Relaxed crystal structures

In2GeTe4 (I-4), relaxed in HSEsol:
{"group": "I-4", "cell": {"a": 6.349, "c": 12.328}, "sites": [["In", "2a", 0, 0, 0], ["In", "2c", 0, 0.5, 0.25], ["Ge", "2b", 0, 0, 0.5], ["Te", "8g", 0.2203, 0.7356, 0.8597]]}

CdIn16Ge7Te32 (I-4), relaxed in HSEsol:
{"group": "I-4", "cell": {"a": 12.915, "c": 23.563}, "sites": [["Cd", "2a", 0, 0, 0], ["In", "2c", 0, 0.5, 0.25], ["In", "2d", 0, 0.5, 0.75], ["In", "4e", 0, 0, 0.2658], ["In", "8g", 0.0003, 0.2608, 0.3844], ["In", "8g", 0.0156, 0.7523, 0.871], ["In", "8g", 0.2252, 0.2553, 0.9898], ["Ge", "2b", 0, 0, 0.5], ["Ge", "4f", 0, 0.5, 0.5301], ["Ge", "8g", 0.2395, 0.2479, 0.7595], ["Te", "8g", 0.095, 0.3817, 0.0535], ["Te", "8g", 0.1032, 0.6225, 0.6702], ["Te", "8g", 0.111, 0.6302, 0.1788], ["Te", "8g", 0.1117, 0.8764, 0.0776], ["Te", "8g", 0.1172, 0.1361, 0.1966], ["Te", "8g", 0.1184, 0.8597, 0.5716], ["Te", "8g", 0.124, 0.1329, 0.6713], ["Te", "8g", 0.1447, 0.3403, 0.5651]]}

In2GeTe4 (I-4), no spin, relaxed in HSEsol:
{"group": "I-4", "cell": {"a": 12.948, "c": 23.364}, "sites": [["Ge", "2a", 0, 0, 0], ["In", "2c", 0, 0.5, 0.25], ["In", "2d", 0, 0.5, 0.75], ["In", "4e", 0, 0, 0.2659], ["In", "8g", -0.0032, 0.2607, 0.385], ["In", "8g", 0.0165, 0.75, 0.8698], ["In", "8g", 0.2251, 0.2544, 0.9876], ["Ge", "2b", 0, 0, 0.5], ["Ge", "4f", 0, 0.5, 0.5321], ["Ge", "8g", 0.2386, 0.2461, 0.762], ["Te", "8g", 0.095, 0.3805, 0.0517], ["Te", "8g", 0.101, 0.6229, 0.6696], ["Te", "8g", 0.1112, 0.6274, 0.1778], ["Te", "8g", 0.113, 0.8751, 0.0819], ["Te", "8g", 0.1198, 0.1372, 0.1978], ["Te", "8g", 0.1188, 0.862, 0.5721], ["Te", "8g", 0.124, 0.1347, 0.6723], ["Te", "8g", 0.1454, 0.3403, 0.564]]}

PbIn16Ge7Te32 (I-4), relaxed in HSEsol:
{"group": "I-4", "cell": {"a": 13.036, "c": 23.341}, "sites": [["Pb", "2a", 0, 0, 0], ["In", "2c", 0, 0.5, 0.25], ["In", "2d", 0, 0.5, 0.75], ["In", "4e", 0, 0, 0.2308], ["In", "8g", 0.0005, 0.2659, 0.1155], ["In", "8g", 0.0175, 0.7536, 0.6311], ["In", "8g", 0.222, 0.2521, 0.5122], ["Ge", "2b", 0, 0, 0.5], ["Ge", "4f", 0, 0.5, 0.534], ["Ge", "8g", 0.2388, 0.2445, 0.7395], ["Te", "8g", 0.0943, 0.3825, 0.4494], ["Te", "8g", 0.1054, 0.6201, 0.829], ["Te", "8g", 0.1074, 0.6302, 0.3215], ["Te", "8g", 0.1115, 0.8766, 0.4179], ["Te", "8g", 0.1182, 0.1361, 0.2999], ["Te", "8g", 0.1264, 0.1316, 0.8309], ["Te", "8g", 0.1275, 0.8531, 0.9225], ["Te", "8g", 0.1485, 0.3425, 0.936]]}

BeIn16Ge7Te32 (I-4), relaxed in PBEsol:
{"group": "I-4", "cell": {"a": 12.658, "c": 24.16}, "sites": [["Be", "2a", 0, 0, 0], ["In", "2c", 0, 0.5, 0.25], ["In", "2d", 0, 0.5, 0.75], ["In", "4e", 0, 0, 0.2597], ["In", "8g", 0.0092, 0.2578, 0.3817], ["In", "8g", 0.0127, 0.755, 0.8749], ["In", "8g", 0.2232, 0.2529, 0.9974], ["Ge", "2b", 0, 0, 0.5], ["Ge", "4f", 0, 0.5, 0.519], ["Ge", "8g", 0.2392, 0.2535, 0.7525], ["Te", "8g", 0.0914, 0.3788, 0.064], ["Te", "8g", 0.1011, 0.8869, 0.0643], ["Te", "8g", 0.1044, 0.6279, 0.67], ["Te", "8g", 0.1079, 0.1404, 0.188], ["Te", "8g", 0.1109, 0.6426, 0.1819], ["Te", "8g", 0.1143, 0.8495, 0.5691], ["Te", "8g", 0.1189, 0.1319, 0.6709], ["Te", "8g", 0.1333, 0.3376, 0.5688]]}

CdIn16Ge7Te32 (I-4), relaxed in PBEsol:
{"group": "I-4", "cell": {"a": 12.838, "c": 23.779}, "sites": [["Cd", "2a", 0, 0, 0], ["In", "2c", 0, 0.5, 0.25], ["In", "2d", 0, 0.5, 0.75], ["In", "4e", 0, 0, 0.2616], ["In", "8g", 0.0044, 0.2608, 0.3827], ["In", "8g", 0.0154, 0.7506, 0.8726], ["In", "8g", 0.2258, 0.2578, 0.992], ["Ge", "2b", 0, 0, 0.5], ["Ge", "4f", 0, 0.5, 0.5271], ["Ge", "8g", 0.2407, 0.2515, 0.7574], ["Te", "8g", 0.0916, 0.3809, 0.0574], ["Te", "8g", 0.1008, 0.6254, 0.6692], ["Te", "8g", 0.1077, 0.6376, 0.1793], ["Te", "8g", 0.1123, 0.1397, 0.1912], ["Te", "8g", 0.1116, 0.8735, 0.0763], ["Te", "8g", 0.113, 0.8571, 0.5724], ["Te", "8g", 0.124, 0.1337, 0.6727], ["Te", "8g", 0.1383, 0.336, 0.5664]]}

In16SnGe7Te32 (I-4), relaxed in HSEsol:
{"group": "I-4", "cell": {"a": 13.037, "c": 23.242}, "sites": [["In", "2a", 0, 0, 0], ["In", "2b", 0, 0, 0.5], ["In", "4f", 0, 0.5, 0.0192], ["In", "8g", 0.001, 0.235, 0.1353], ["In", "8g", 0.017, 0.2531, 0.6188], ["In", "8g", 0.2217, 0.7514, 0.7374], ["Sn", "2c", 0, 0.5, 0.25], ["Ge", "2d", 0, 0.5, 0.75], ["Ge", "4e", 0, 0, 0.2846], ["Ge", "8g", 0.2384, 0.7443, 0.5112], ["Te", "8g", 0.094, 0.8817, 0.8002], ["Te", "8g", 0.1045, 0.1209, 0.4206], ["Te", "8g", 0.1085, 0.1289, 0.9281], ["Te", "8g", 0.1107, 0.3765, 0.8329], ["Te", "8g", 0.1192, 0.6363, 0.9504], ["Te", "8g", 0.1264, 0.3549, 0.326], ["Te", "8g", 0.1259, 0.6324, 0.4192], ["Te", "8g", 0.1486, 0.8427, 0.3139]]}

ZnIn16Ge7Te32 (I-4), relaxed in HSEsol:
{"group": "I-4", "cell": {"a": 12.863, "c": 23.658}, "sites": [["Zn", "2a", 0, 0, 0], ["In", "2c", 0, 0.5, 0.25], ["In", "2d", 0, 0.5, 0.75], ["In", "4e", 0, 0, 0.2656], ["In", "8g", 0.0058, 0.2608, 0.3842], ["In", "8g", 0.0142, 0.7551, 0.8721], ["In", "8g", 0.223, 0.2541, 0.9931], ["Ge", "2b", 0, 0, 0.5], ["Ge", "4f", 0, 0.5, 0.5284], ["Ge", "8g", 0.2393, 0.2495, 0.7562], ["Te", "8g", 0.0939, 0.3835, 0.056], ["Te", "8g", 0.1053, 0.623, 0.6704], ["Te", "8g", 0.1075, 0.8816, 0.0716], ["Te", "8g", 0.1112, 0.6347, 0.1804], ["Te", "8g", 0.1137, 0.1354, 0.1949], ["Te", "8g", 0.1187, 0.8553, 0.5698], ["Te", "8g", 0.124, 0.1298, 0.6696], ["Te", "8g", 0.1437, 0.3409, 0.5667]]}

MgIn16Ge7Te32 (I-4), relaxed in HSEsol:
{"group": "I-4", "cell": {"a": 12.903, "c": 23.605}, "sites": [["Mg", "2a", 0, 0, 0], ["In", "2c", 0, 0.5, 0.25], ["In", "2d", 0, 0.5, 0.75], ["In", "4e", 0, 0, 0.2647], ["In", "8g", 0.0007, 0.2604, 0.384], ["In", "8g", 0.0171, 0.7512, 0.8714], ["In", "8g", 0.225, 0.2555, 0.9898], ["Ge", "2b", 0, 0, 0.5], ["Ge", "4f", 0, 0.5, 0.5293], ["Ge", "8g", 0.2392, 0.2474, 0.7596], ["Te", "8g", 0.0954, 0.382, 0.0539], ["Te", "8g", 0.1034, 0.6222, 0.6703], ["Te", "8g", 0.1105, 0.6306, 0.1788], ["Te", "8g", 0.1124, 0.8785, 0.077], ["Te", "8g", 0.1177, 0.1368, 0.1961], ["Te", "8g", 0.118, 0.8594, 0.5717], ["Te", "8g", 0.1239, 0.1326, 0.672], ["Te", "8g", 0.1435, 0.3391, 0.5647]]}
